Relaxed crystal structures

Ba2ZrTiO6 (Fm-3m), relaxed in PBEsol:
{"group": "Fm-3m", "cell": {"a": 8.143}, "sites": [["Ba", "8c", 0.25, 0.25, 0.25], ["Zr", "4a", 0, 0, 0], ["Ti", "4b", 0.5, 0.5, 0.5], ["O", "24e", 0.2572, 0, 0]]}

Ba2ZrTiO6 (P4mm), relaxed in r2SCAN:
{"group": "P4mm", "cell": {"a": 5.764, "c": 4.2}, "sites": [["Ba", "2c", 0.5, 0, 0], ["Zr", "1a", 0, 0, 0.4905], ["Ti", "1b", 0.5, 0.5, 0.5292], ["O", "1a", 0, 0, 0.9856], ["O", "1b", 0.5, 0.5, 0.9577], ["O", "4d", 0.2581, 0.2581, 0.4799]]}
